Relaxed structures: I41/amd HfSiO4(110) on P21/m Zn3Mo2O9(001)

4 cells of HfSiO4(110) on 2 of Zn3Mo2O9(001), with [1-1-1] along [1-10]; the film is strained by +4.1% and −4.9% in the plane and +1.0% along its normal. The learned potential PET-MAD placed the film on the substrate, for up to three pairs of terminations. DFT then relaxed up to 6 Å on each side of the interface, with the rest of the substrate held and the rest of the film rigid, and the same atoms of each slab alone.

The interface (32 Hf, 24 Mo, 236 O, 32 Si and 36 Zn atoms), relaxed in r2SCAN+rVV10:
360
Lattice="7.0909 7.7214 0 -7.0909 7.7214 0 0 0 53.76" pbc="T T F"
O -1.775 3.381 6.799
O -1.775 11.102 6.799
O 1.771 4.559 6.875
O 1.771 12.281 6.875
Zn -3.547 3.959 6.956
Zn -0.001 3.959 6.957
Zn 3.543 3.959 6.956
Zn -0.001 11.681 6.957
O -1.779 7.882 7.925
O 5.312 7.882 7.925
Zn -1.775 2.074 8.229
O 0.332 2.291 8.229
Zn -1.775 9.796 8.229
O -3.879 10.012 8.23
O 0.332 10.013 8.229
O 3.212 10.012 8.23
O -3.216 5.458 8.441
O -0.333 5.463 8.436
O 3.875 5.458 8.441
O -0.333 13.184 8.436
Zn 1.77 5.648 8.478
Zn 1.77 13.369 8.478
O -5.319 7.57 8.633
O 1.772 7.57 8.633
Mo -1.776 6.405 8.868
Mo 5.315 6.405 8.868
Mo -5.319 9.286 8.97
Mo 1.772 9.286 8.97
O -1.774 2.199 10.196
O -1.774 9.92 10.196
O 1.773 5.049 10.357
O 1.773 12.77 10.357
O -1.774 6.799 10.579
O 5.317 6.798 10.579
O -5.32 9.523 10.705
O 1.771 9.523 10.705
Mo -1.773 2.426 11.931
Mo -1.773 10.147 11.931
Mo 1.773 5.428 12.067
Mo 1.773 13.149 12.067
O -1.773 4.16 12.224
O -1.773 11.881 12.224
Zn -1.773 6.088 12.398
Zn 5.318 6.088 12.398
O -3.886 6.386 12.508
O 0.34 6.386 12.508
O 3.205 6.386 12.508
O 0.34 14.108 12.508
Zn 1.773 1.994 12.633
Zn 1.773 9.715 12.633
O -0.341 1.674 12.673
O -3.205 9.396 12.673
O -0.341 9.396 12.673
O 3.886 9.396 12.673
O 1.773 3.917 12.976
O 1.773 11.638 12.976
O -1.773 7.024 14.108
O 5.318 7.024 14.108
Zn 0 0.067 14.154
Zn -3.545 7.788 14.154
Zn 0 7.788 14.154
Zn 3.545 7.788 14.154
O -5.318 8.552 14.201
O 1.773 8.552 14.201
O -1.773 3.938 15.333
O -1.773 11.659 15.333
O -3.886 6.18 15.636
O 0.341 6.18 15.636
O 3.205 6.18 15.636
O 0.341 13.901 15.636
Zn -1.773 5.861 15.675
Zn 5.318 5.861 15.675
O -0.34 1.468 15.801
O -3.205 9.19 15.801
O -0.34 9.19 15.801
O 3.886 9.19 15.801
Zn -5.318 9.488 15.911
Zn 1.773 9.488 15.911
O 1.773 3.695 16.084
O 1.773 11.416 16.084
Mo -1.773 2.427 16.241
Mo -1.773 10.148 16.241
Mo 1.773 5.429 16.378
Mo 1.773 13.15 16.378
O -1.773 5.999 17.612
O 5.318 5.999 17.612
O -5.318 8.886 17.768
O 1.773 8.886 17.768
O -1.773 2.796 17.959
O -1.773 10.517 17.959
O 1.773 5.683 18.116
O 1.773 13.404 18.116
Mo -1.773 6.253 19.349
Mo 5.318 6.253 19.349
Mo -5.318 9.255 19.486
Mo 1.773 9.255 19.486
O -1.773 7.987 19.643
O 5.318 7.987 19.643
Zn -1.773 2.194 19.817
Zn -1.773 9.915 19.817
O 0.34 2.492 19.926
O -3.886 10.214 19.926
O 0.34 10.214 19.926
O 3.205 10.214 19.926
O -3.205 5.502 20.091
O -0.341 5.502 20.091
O 3.886 5.502 20.091
Zn -5.318 5.821 20.052
Zn 1.773 5.821 20.052
O -0.341 13.223 20.091
O -5.318 7.744 20.395
O 1.773 7.744 20.395
O -1.773 3.13 21.527
O -1.773 10.852 21.527
Zn -3.545 3.894 21.573
Zn 0 3.894 21.573
Zn 3.545 3.894 21.573
O 1.773 4.658 21.619
Zn 0 11.615 21.573
O 1.773 12.379 21.619
O 0.372 9.656 22.605
O -1.773 7.765 22.751
O 5.318 7.765 22.751
O 3.23 9.745 22.91
O -3.793 10.08 23.006
Zn -1.736 2.007 23.149
O 0.339 2.078 23.069
O -0.399 5.302 23.132
Zn -1.748 9.665 23.081
O 3.879 5.274 23.206
O -0.321 13.015 23.199
O -3.3 5.367 23.296
Zn 1.734 13.517 23.264
Zn 1.781 5.38 23.436
O -5.048 7.733 23.37
Mo 1.73 9.057 23.545
Mo 5.305 6.243 23.638
Mo -1.79 6.252 23.65
O 1.759 7.294 23.756
Mo -5.196 9.398 23.847
O 1.612 3.753 24.568
O -1.884 3.202 24.783
O -1.405 9.509 25.055
O 1.448 9.807 25.114
O 1.336 13.895 25.229
O 5.217 6.598 25.339
O -1.588 6.644 25.367
O -4.782 9.335 25.682
O -0.337 11.876 26.083
O 3.562 4.521 26.172
Mo 2.029 3.732 26.376
O 0.019 2.392 26.522
Mo -1.658 2.854 26.508
Mo -0.635 10.134 26.505
O 4.258 9.228 26.647
O 2.355 11.798 26.572
Mo 1.209 13.113 26.772
O 0.933 5.003 26.913
Zn -0.68 6.074 26.906
Zn 2.454 9.851 26.851
Zn -1.978 13.18 27.011
O 0.561 9.091 27.339
O -1.856 4.474 27.425
Zn -4.839 8.486 27.509
O -0.379 14.048 27.634
O -1.851 10.276 27.76
O 2.454 2.822 27.97
O -4.986 6.41 27.997
O 2.265 6.694 28.61
O 0.515 11.995 28.579
O -1.486 2.497 28.738
O 4.342 4.824 28.725
O -1.002 6.574 28.705
O -3.245 8.347 28.663
O -6.332 8.47 28.768
O 2.62 10.208 28.833
Si -0.368 1.625 29.516
Si 3.159 5.631 29.477
Si -2.172 7.435 29.468
Hf -3.121 10.436 29.452
Si 1.504 11.192 29.55
Hf 0.497 14.167 29.519
Hf -1.338 4.481 29.596
Hf 2.27 8.364 29.78
O 2.549 4.359 30.303
O -2.726 6.135 30.303
O 0.128 2.905 30.402
O 6.139 8.108 30.394
O -1.627 8.607 30.439
O 0.848 10.006 30.436
O 1.955 12.443 30.47
O 3.636 6.758 30.551
O -0.054 5.232 31.031
O -5.3 7.154 31.028
O -4.322 9.686 30.997
O -1.829 11.023 31.01
O -0.749 13.473 31.014
O -2.543 3.829 31.058
O 0.962 7.688 31.102
O 3.54 9.075 31.165
Hf 1.404 3.586 31.877
Hf -3.94 5.536 31.902
Hf 4.962 7.431 31.943
Si -4.805 8.423 31.897
Hf -0.436 9.356 31.907
Si -1.283 12.245 31.913
Si 0.452 6.435 31.977
Si 4.059 10.34 32.011
O -3.666 7.588 32.745
O 1.149 1.527 32.752
O 4.706 5.38 32.784
O 1.618 5.618 32.774
O -0.649 7.295 32.816
O 5.207 9.503 32.807
O 2.939 11.189 32.828
O -0.153 11.409 32.76
O 2.923 3.455 33.373
O -0.136 3.709 33.38
O -2.403 5.384 33.379
O 6.47 7.317 33.391
O 3.421 7.557 33.413
O 1.141 9.24 33.381
O -1.913 9.495 33.398
O 1.633 13.361 33.387
Si -1.272 4.545 34.221
Si 2.274 8.405 34.221
Si -3.045 10.336 34.221
Si 0.501 14.196 34.221
Hf -0.387 1.648 34.267
Hf 3.158 5.509 34.267
Hf -2.16 7.439 34.267
Hf 1.386 11.3 34.267
O -1.75 3.31 35.138
O -0.8 5.777 35.144
O 1.795 7.171 35.138
O -6.118 7.707 35.144
O -3.523 9.101 35.138
O 2.745 9.637 35.144
O -2.573 11.568 35.144
O 0.022 12.962 35.138
O 0.908 2.346 35.724
O 1.859 4.811 35.72
O 4.454 6.206 35.724
O -3.459 6.742 35.72
O -0.865 8.137 35.724
O 5.405 8.672 35.72
O 0.086 10.603 35.72
O 2.681 11.998 35.724
Si 1.385 3.579 36.642
Si -3.933 5.51 36.642
Hf 0.501 6.475 36.595
Si 4.931 7.44 36.642
Hf -4.817 8.406 36.595
Si -0.387 9.37 36.642
Hf 4.047 10.336 36.595
Hf -1.272 12.267 36.595
O 2.523 2.754 37.477
O 0.252 4.404 37.481
O -2.795 4.685 37.477
O -5.066 6.334 37.481
O 6.069 6.615 37.477
O 3.797 8.264 37.481
O 0.751 8.545 37.477
O -1.521 10.195 37.481
O 0.752 0.824 38.067
O -1.52 2.473 38.062
O 4.297 4.685 38.067
O 2.025 6.334 38.062
O -1.021 6.615 38.067
O -3.293 8.264 38.062
O 2.524 10.476 38.067
O 0.252 12.125 38.062
Si -0.386 1.649 38.902
Hf -1.273 4.544 38.948
Si 3.16 5.51 38.902
Si -2.158 7.44 38.902
Hf 2.272 8.404 38.948
Hf -3.046 10.335 38.948
Si 1.387 11.301 38.902
Hf 0.499 14.196 38.948
O 0.086 2.881 39.825
O 2.682 4.276 39.818
O -2.637 6.206 39.818
O 3.632 6.742 39.825
O 6.227 8.136 39.818
O -1.687 8.672 39.825
O 0.909 10.067 39.818
O 1.859 12.533 39.825
O -2.573 3.846 40.401
O 0.022 5.241 40.405
O -5.297 7.172 40.405
O 0.973 7.707 40.401
O 3.567 9.102 40.405
O -4.345 9.637 40.401
O -1.751 11.032 40.405
O -0.8 13.498 40.401
Hf 1.388 3.58 41.276
Hf -3.931 5.51 41.276
Si 0.499 6.475 41.323
Hf 4.933 7.441 41.276
Si -4.819 8.405 41.323
Hf -0.385 9.371 41.276
Si 4.045 10.335 41.323
Si -1.274 12.266 41.323
O 1.148 1.527 42.162
O 4.693 5.387 42.162
O 1.628 5.632 42.157
O -0.625 7.318 42.162
O -3.691 7.562 42.157
O 5.173 9.492 42.157
O 2.92 11.178 42.162
O -0.145 11.423 42.157
O 2.921 3.457 42.751
O -0.147 3.705 42.752
O -2.397 5.387 42.751
O 6.467 7.318 42.751
O 3.399 7.565 42.752
O 1.149 9.248 42.751
O -1.919 9.496 42.752
O 1.626 13.356 42.752
Hf -0.387 1.65 43.647
Si -1.274 4.544 43.574
Hf 3.159 5.511 43.647
Hf -2.159 7.441 43.647
Si 2.272 8.405 43.574
Si -3.046 10.335 43.574
Hf 1.386 11.302 43.647
Si 0.499 14.196 43.574
O -1.799 3.302 44.473
O -0.754 5.782 44.481
O 1.746 7.163 44.473
O -6.072 7.713 44.481
O -3.572 9.093 44.473
O 2.791 9.643 44.481
O -2.527 11.573 44.481
O -0.026 12.954 44.473
O 0.747 2.415 45.159
O 2.019 4.748 45.16
O 4.292 6.275 45.159
O -3.299 6.678 45.16
O -1.026 8.206 45.159
O 5.565 8.608 45.16
O 0.246 10.539 45.16
O 2.52 12.066 45.159
Hf 0.504 6.466 45.894
Hf -4.814 8.396 45.894
Hf 4.049 10.326 45.894
Hf -1.269 12.257 45.894
Si 1.388 3.576 46.147
Si -3.93 5.506 46.147
Si 4.934 7.436 46.147
Si -0.384 9.367 46.147
O -2.991 4.398 46.924
O 0.453 4.682 46.934
O -4.865 6.612 46.934
O 0.555 8.258 46.924
O 3.998 8.543 46.934
O -4.763 10.189 46.924
O -1.32 10.473 46.934
O -1.218 14.049 46.924

The strained slab of I41/amd HfSiO4(110) alone (32 Hf, 128 O and 32 Si atoms), relaxed in r2SCAN+rVV10:
192
Lattice="7.0909 7.7214 0 -7.0909 7.7214 0 0 0 32" pbc="T T F"
O -1.341 2.786 6.851
O -1.212 6.379 6.857
O 2.204 6.647 6.851
O -6.53 8.309 6.857
O -3.114 8.577 6.851
O 2.333 10.239 6.857
O -2.985 12.17 6.857
O 0.431 12.438 6.851
Si -0.393 1.686 7.628
Si 3.152 5.547 7.628
Si -2.166 7.478 7.628
Si 1.38 11.338 7.628
Hf -1.279 4.58 7.875
Hf 2.267 8.441 7.875
Hf -3.051 10.371 7.875
Hf 0.494 14.232 7.875
O 0.236 2.856 8.615
O 2.515 4.379 8.611
O -2.803 6.31 8.611
O 3.782 6.717 8.615
O 6.061 8.24 8.611
O -1.536 8.647 8.615
O 0.743 10.17 8.611
O 2.009 12.508 8.615
O -2.532 3.894 9.294
O -0.032 5.27 9.299
O -5.35 7.201 9.299
O 1.013 7.755 9.294
O 3.513 9.131 9.299
O -4.305 9.685 9.294
O -1.805 11.061 9.299
O -0.759 13.546 9.294
Hf 1.379 3.618 10.127
Hf -3.939 5.549 10.127
Hf 4.925 7.479 10.127
Hf -0.394 9.409 10.127
Si 0.492 6.513 10.197
Si -4.826 8.444 10.197
Si 4.038 10.374 10.197
Si -1.281 12.305 10.197
O 1.139 1.56 11.024
O 4.685 5.421 11.024
O 1.621 5.677 11.021
O -0.634 7.351 11.024
O -3.697 7.607 11.021
O 5.167 9.537 11.021
O 2.912 11.212 11.024
O -0.151 11.468 11.021
O 2.913 3.495 11.608
O -0.151 3.742 11.611
O -2.405 5.426 11.608
O 6.458 7.356 11.608
O 3.394 7.603 11.611
O 1.14 9.286 11.608
O -1.924 9.533 11.611
O 1.622 13.394 11.611
Si -1.279 4.584 12.45
Si 2.266 8.445 12.45
Si -3.052 10.375 12.45
Si 0.493 14.236 12.45
Hf -0.395 1.688 12.496
Hf 3.151 5.548 12.496
Hf -2.167 7.479 12.496
Hf 1.378 11.339 12.496
O -1.758 3.35 13.366
O -0.808 5.816 13.373
O 1.788 7.21 13.366
O -6.126 7.746 13.373
O -3.531 9.141 13.366
O 2.738 9.677 13.373
O -2.58 11.607 13.373
O 0.015 13.002 13.366
O 1.852 4.851 13.948
O -3.467 6.781 13.948
O 5.397 8.712 13.948
O 0.079 10.642 13.948
O 0.9 2.385 13.953
O 4.446 6.246 13.953
O -0.872 8.176 13.953
O 2.673 12.037 13.953
Hf 0.494 6.515 14.823
Hf -4.825 8.445 14.823
Hf 4.039 10.376 14.823
Hf -1.279 12.306 14.823
Si 1.378 3.619 14.87
Si -3.94 5.549 14.87
Si 4.923 7.479 14.87
Si -0.395 9.41 14.87
O 2.516 2.794 15.705
O 0.244 4.443 15.71
O -2.802 4.724 15.705
O -5.074 6.374 15.71
O 6.061 6.654 15.705
O 3.79 8.304 15.71
O 0.743 8.585 15.705
O -1.528 10.234 15.71
O 0.744 0.864 16.296
O -1.528 2.513 16.291
O 4.29 4.724 16.296
O 2.018 6.373 16.291
O -1.028 6.655 16.296
O -3.301 8.304 16.291
O 2.517 10.515 16.296
O 0.245 12.164 16.291
Si -0.393 1.689 17.13
Si 3.152 5.549 17.13
Si -2.166 7.48 17.13
Si 1.38 11.34 17.13
Hf -1.281 4.583 17.177
Hf 2.264 8.444 17.177
Hf -3.054 10.374 17.177
Hf 0.492 14.235 17.177
O 2.674 4.315 18.047
O -2.644 6.245 18.047
O 6.22 8.176 18.047
O 0.901 10.106 18.047
O 0.079 2.92 18.053
O 3.624 6.781 18.053
O -1.694 8.711 18.053
O 1.851 12.572 18.053
O -2.58 3.886 18.629
O 0.014 5.281 18.633
O -5.304 7.211 18.633
O 0.965 7.746 18.629
O 3.56 9.141 18.633
O -4.353 9.677 18.629
O -1.759 11.072 18.633
O -0.807 13.538 18.629
Hf 1.38 3.619 19.504
Hf -3.938 5.55 19.504
Hf 4.925 7.48 19.504
Hf -0.393 9.41 19.504
Si 0.492 6.514 19.551
Si -4.827 8.445 19.551
Si 4.037 10.375 19.551
Si -1.281 12.305 19.551
O 1.14 1.566 20.391
O 4.686 5.427 20.391
O 1.62 5.671 20.386
O -0.633 7.357 20.391
O -3.698 7.602 20.386
O 5.166 9.532 20.386
O 2.913 11.218 20.391
O -0.153 11.462 20.386
O 2.914 3.496 20.979
O -0.154 3.744 20.981
O -2.404 5.427 20.979
O 6.459 7.357 20.979
O 3.391 7.605 20.981
O 1.141 9.287 20.979
O -1.927 9.535 20.981
O 1.619 13.396 20.981
Si -1.281 4.583 21.803
Si 2.264 8.444 21.803
Si -3.054 10.374 21.803
Si 0.491 14.235 21.803
Hf -0.394 1.689 21.876
Hf 3.151 5.55 21.876
Hf -2.167 7.48 21.876
Hf 1.379 11.341 21.876
O -1.807 3.342 22.701
O -0.761 5.822 22.71
O 1.739 7.202 22.701
O -6.08 7.752 22.71
O -3.579 9.133 22.701
O 2.784 9.682 22.71
O -2.534 11.613 22.71
O -0.034 12.993 22.701
O 0.739 2.454 23.387
O 2.012 4.787 23.389
O 4.285 6.315 23.387
O -3.307 6.718 23.389
O -1.033 8.245 23.387
O 5.557 8.648 23.389
O 0.239 10.578 23.389
O 2.512 12.106 23.387
Hf 0.496 6.505 24.122
Hf -4.822 8.435 24.122
Hf 4.042 10.366 24.122
Hf -1.276 12.296 24.122
Si 1.381 3.615 24.375
Si -3.937 5.545 24.375
Si 4.926 7.476 24.375
Si -0.392 9.406 24.375
O -2.998 4.437 25.152
O 0.446 4.721 25.163
O -4.873 6.652 25.163
O 0.547 8.298 25.152
O 3.991 8.582 25.163
O -4.771 10.228 25.152
O -1.327 10.512 25.163
O -1.225 14.089 25.152

The interface (32 Hf, 24 Mo, 236 O, 32 Si and 36 Zn atoms), relaxed in r2SCAN+rVV10:
360
Lattice="7.0909 7.7214 0 -7.0909 7.7214 0 0 0 56" pbc="T T F"
O 1.774 5.267 7.429
O 1.774 12.989 7.429
O -1.781 9.526 7.491
O 5.31 9.526 7.491
O -1.771 4.227 8.933
O -1.771 11.948 8.933
Mo -1.774 2.444 9.048
Mo -1.774 10.166 9.048
Mo 1.773 5.644 9.068
Mo 1.773 13.365 9.068
O -3.783 6.542 9.475
O 0.24 6.542 9.474
O 3.308 6.542 9.475
O 0.24 14.264 9.474
Zn -1.774 5.953 9.644
Zn 5.317 5.953 9.644
O -0.256 1.854 9.865
O -3.289 9.577 9.871
O -0.256 9.576 9.865
O 3.802 9.577 9.871
O 1.773 4.128 10.005
O 1.773 11.849 10.005
Zn 1.772 2.271 10.109
Zn 1.772 9.992 10.109
Zn -0.015 0.112 11.174
O -1.773 7.033 11.239
O 5.318 7.033 11.239
Zn -3.535 7.827 11.176
Zn -0.015 7.834 11.174
Zn 3.556 7.827 11.176
O -5.317 8.544 11.368
O 1.773 8.544 11.368
O -1.775 3.938 12.437
O -1.775 11.659 12.437
O -3.89 6.163 12.742
O 0.345 6.164 12.744
O 3.201 6.163 12.742
O 0.345 13.886 12.744
Zn -1.774 5.869 12.803
Zn 5.317 5.869 12.803
O -0.343 1.477 12.924
O -3.202 9.194 12.929
O -0.343 9.199 12.924
O 3.889 9.194 12.929
Zn -5.318 9.476 13.069
Zn 1.773 9.476 13.069
O 1.773 3.695 13.202
O 1.773 11.416 13.202
Mo -1.773 2.427 13.359
Mo -1.773 10.148 13.359
Mo 1.773 5.429 13.495
Mo 1.773 13.15 13.495
O -1.773 5.999 14.729
O 5.318 5.999 14.729
O -5.318 8.886 14.886
O 1.773 8.886 14.886
O -1.773 2.796 15.077
O -1.773 10.517 15.077
O 1.773 5.683 15.233
O 1.773 13.404 15.233
Mo -1.773 6.253 16.467
Mo 5.318 6.253 16.467
Mo -5.318 9.255 16.604
Mo 1.773 9.255 16.604
O -1.773 7.987 16.761
O 5.318 7.987 16.761
Zn -1.773 2.194 16.934
Zn -1.773 9.915 16.934
O 0.34 2.492 17.044
O -3.886 10.214 17.044
O 0.34 10.214 17.044
O 3.205 10.214 17.044
O -3.205 5.502 17.209
O -0.341 5.502 17.209
O 3.886 5.502 17.209
Zn -5.318 5.821 17.169
Zn 1.773 5.821 17.169
O -0.341 13.223 17.209
O -5.318 7.744 17.512
O 1.773 7.744 17.512
O -1.773 3.13 18.644
O -1.773 10.852 18.644
Zn -3.545 3.894 18.69
Zn 0 3.894 18.69
Zn 3.545 3.894 18.69
O 1.773 4.658 18.737
Zn 0 11.615 18.69
O 1.773 12.379 18.737
O -1.773 7.765 19.869
O 5.318 7.765 19.869
Zn -1.773 1.967 20.212
O 0.341 2.286 20.172
Zn -1.773 9.688 20.212
O -3.886 10.008 20.172
O 0.341 10.008 20.172
O 3.205 10.008 20.172
O -3.205 5.296 20.337
O -0.34 5.296 20.337
O 3.886 5.296 20.337
O -0.34 13.017 20.337
Zn 1.773 5.594 20.446
Zn 1.773 13.316 20.446
O -5.318 7.522 20.62
O 1.773 7.522 20.62
Mo -1.773 6.254 20.777
Mo 5.318 6.254 20.777
Mo -5.318 9.256 20.914
Mo 1.773 9.256 20.914
O -1.773 2.105 22.148
O -1.773 9.826 22.148
O 1.773 4.992 22.304
O 1.773 12.713 22.304
O -1.773 6.623 22.495
O 5.318 6.623 22.495
O -5.318 9.51 22.652
O 1.773 9.51 22.652
Mo -1.773 2.359 23.885
Mo -1.773 10.081 23.885
Mo 1.773 5.361 24.022
Mo 1.773 13.082 24.022
O -1.775 4.107 24.092
Zn -1.788 6.043 24.309
Zn 5.343 6.026 24.297
O -1.757 11.805 24.283
O 0.347 6.312 24.44
O 3.224 6.319 24.428
O 0.346 14.069 24.44
O -3.892 6.304 24.473
O -0.329 1.592 24.619
O -3.198 9.322 24.616
O -0.346 9.308 24.596
O 3.886 9.311 24.603
Zn -5.307 9.639 24.561
Zn 1.8 9.619 24.669
O 1.769 3.843 24.932
O 1.749 11.563 24.909
O -1.785 6.952 26.018
Zn 0.021 0.045 26.102
O 5.343 6.904 26.055
Zn 3.463 7.543 26.116
Zn -0.075 7.782 26.138
Zn -3.478 7.776 26.21
O 1.727 8.403 26.226
O -5.265 8.488 26.162
O -1.814 3.319 26.77
Zn -1.803 5.255 27.18
Zn -1.433 13.24 27.234
O 2.92 5.737 27.286
O 0.561 13.514 27.328
O 0.07 5.766 27.382
O -3.648 5.797 27.508
Zn 1.787 1.972 27.646
O -0.442 9.372 27.639
O 2.003 11.004 27.709
O -0.256 1.333 27.828
O 3.925 8.741 27.78
O -3.233 9.376 27.762
Mo -1.847 2.148 28.122
Mo 1.964 12.697 28.093
Zn 1.819 9.043 28.18
Mo 1.545 5.428 28.309
O -1.771 11.816 28.253
O 1.426 3.626 28.392
Mo -1.762 10.034 28.591
O 1.534 7.182 29.127
O -2.299 3.52 29.245
O 1.873 12.809 29.838
O -1.612 8.977 30.02
O 5.421 9.11 30.159
O 2.062 9.33 30.188
O -3.291 10.874 30.192
O 0.277 14.843 30.164
O 1.832 5.162 30.312
O -0.103 11.109 30.289
O -3.514 7.22 30.37
O -1.217 5.436 30.452
Si 6.442 8.148 31.01
Si 2.929 4.204 31.093
Si -2.439 6.259 31.115
Si 0.971 10.16 31.065
Hf -1.611 3.448 31.212
Hf 1.858 7.304 31.174
Hf 0.27 13.044 31.229
Hf -3.257 9.034 31.315
O -0.058 1.66 31.913
O -3.056 4.948 31.932
O 3.563 5.456 31.909
O 0.499 8.825 31.937
O 5.869 6.979 32.015
O 2.358 3.076 32.097
O 1.549 11.268 32.103
O -1.98 7.384 32.223
O 3.239 7.903 32.552
O 4.264 10.355 32.629
O -0.287 4.008 32.68
O 0.747 6.489 32.66
O -4.61 8.425 32.732
O -2.039 9.808 32.732
O -1.023 12.315 32.697
O 1.482 13.666 32.697
Hf 1.089 2.34 33.51
Hf 4.659 6.205 33.487
Si 3.755 9.103 33.518
Hf 2.861 11.986 33.507
Si 0.231 5.252 33.571
Si -5.104 7.177 33.61
Hf -0.673 8.152 33.553
Si -1.528 11.071 33.593
O 1.353 4.406 34.404
O -0.883 6.089 34.424
O -3.966 6.325 34.41
O -6.252 8.008 34.42
O 4.876 8.262 34.357
O 2.633 9.934 34.374
O -0.4 10.213 34.413
O -2.68 11.89 34.411
O -0.432 2.469 34.996
O -2.682 4.154 34.984
O 3.108 6.347 34.969
O 0.864 8.026 35
O -2.184 8.268 35.023
O -4.464 9.948 35.005
O 1.357 12.13 35.008
O -0.917 13.812 35
Si -1.556 3.317 35.833
Si 1.99 7.178 35.833
Si -3.329 9.108 35.833
Si 0.217 12.969 35.833
Hf 2.874 4.281 35.88
Hf -2.444 6.212 35.88
Hf 6.42 8.142 35.88
Hf 1.102 10.072 35.88
O 1.511 5.943 36.75
O -3.807 7.874 36.75
O 5.057 9.804 36.75
O -0.262 11.734 36.75
O -1.084 4.549 36.756
O 2.461 8.409 36.756
O -2.857 10.34 36.756
O 0.689 14.201 36.756
O 0.624 1.118 37.336
O 1.575 3.584 37.332
O 4.17 4.979 37.336
O -3.743 5.514 37.332
O -1.149 6.909 37.336
O 5.121 7.444 37.332
O -0.198 9.375 37.332
O 2.397 10.77 37.336
Hf 0.217 5.248 38.207
Hf -5.101 7.178 38.207
Hf 3.763 9.108 38.207
Hf -1.556 11.039 38.207
Si 1.102 2.352 38.254
Si 4.647 6.212 38.254
Si -0.671 8.143 38.254
Si 2.874 12.003 38.254
O -0.032 3.176 39.094
O -3.079 3.457 39.089
O 3.513 7.037 39.094
O 0.467 7.318 39.089
O -1.805 8.967 39.094
O -4.852 9.248 39.089
O 1.741 12.828 39.094
O -1.306 13.109 39.089
O 1.741 5.106 39.675
O -1.305 5.388 39.679
O -3.577 7.037 39.675
O -6.623 7.318 39.679
O 5.287 8.967 39.675
O 2.241 9.248 39.679
O -0.032 10.897 39.675
O -3.078 11.179 39.679
Si 2.876 4.282 40.514
Si -2.442 6.213 40.514
Si 6.421 8.143 40.514
Si 1.103 10.073 40.514
Hf -1.557 3.316 40.56
Hf 1.988 7.177 40.56
Hf -3.33 9.107 40.56
Hf 0.215 12.968 40.56
O -0.198 1.653 41.437
O 2.398 3.048 41.431
O -2.921 4.978 41.431
O 3.348 5.514 41.437
O 5.943 6.909 41.431
O -1.971 7.444 41.437
O 0.625 8.839 41.431
O 1.575 11.305 41.437
O -0.262 4.013 42.017
O 0.689 6.479 42.013
O 3.283 7.874 42.017
O -4.629 8.41 42.013
O -2.035 9.805 42.017
O 4.234 10.34 42.013
O -1.084 12.27 42.013
O 1.51 13.665 42.017
Hf 1.104 2.352 42.888
Si 0.215 5.247 42.935
Hf 4.649 6.213 42.888
Si -5.103 7.178 42.935
Hf -0.669 8.143 42.888
Si 3.761 9.108 42.935
Si -1.558 11.038 42.935
Hf 2.876 12.004 42.888
O 1.344 4.404 43.769
O -0.909 6.09 43.774
O -3.975 6.335 43.769
O -6.227 8.02 43.774
O 4.889 8.265 43.769
O 2.636 9.951 43.774
O -0.429 10.195 43.769
O -2.682 11.881 43.774
O -0.431 2.477 44.364
O -2.681 4.16 44.363
O 3.115 6.338 44.364
O 0.865 8.02 44.363
O -2.203 8.268 44.364
O -4.454 9.951 44.363
O 1.342 12.129 44.364
O -0.908 13.811 44.363
Si -1.558 3.316 45.186
Si 1.988 7.177 45.186
Si -3.33 9.107 45.186
Si 0.215 12.968 45.186
Hf 2.875 4.283 45.259
Hf -2.443 6.213 45.259
Hf 6.42 8.144 45.259
Hf 1.102 10.074 45.259
O -1.038 4.555 46.094
O 1.462 5.935 46.085
O -3.856 7.866 46.085
O 2.508 8.415 46.094
O 5.008 9.796 46.085
O -2.811 10.346 46.094
O -0.31 11.726 46.085
O 0.735 14.206 46.094
O 0.463 1.187 46.771
O 1.735 3.52 46.772
O 4.008 5.048 46.771
O -3.583 5.45 46.772
O -1.31 6.978 46.771
O 5.281 7.381 46.772
O -0.038 9.311 46.772
O 2.236 10.839 46.771
Hf 0.22 5.238 47.506
Hf -5.098 7.168 47.506
Hf 3.765 9.099 47.506
Hf -1.553 11.029 47.506
Si 1.104 2.348 47.759
Si 4.65 6.209 47.759
Si -0.668 8.139 47.759
Si 2.877 12 47.759
O 0.169 3.454 48.547
O 0.271 7.031 48.536
O 3.715 7.315 48.547
O -5.047 8.961 48.536
O -1.604 9.245 48.547
O 3.816 10.891 48.536
O -1.502 12.822 48.536
O 1.942 13.106 48.547
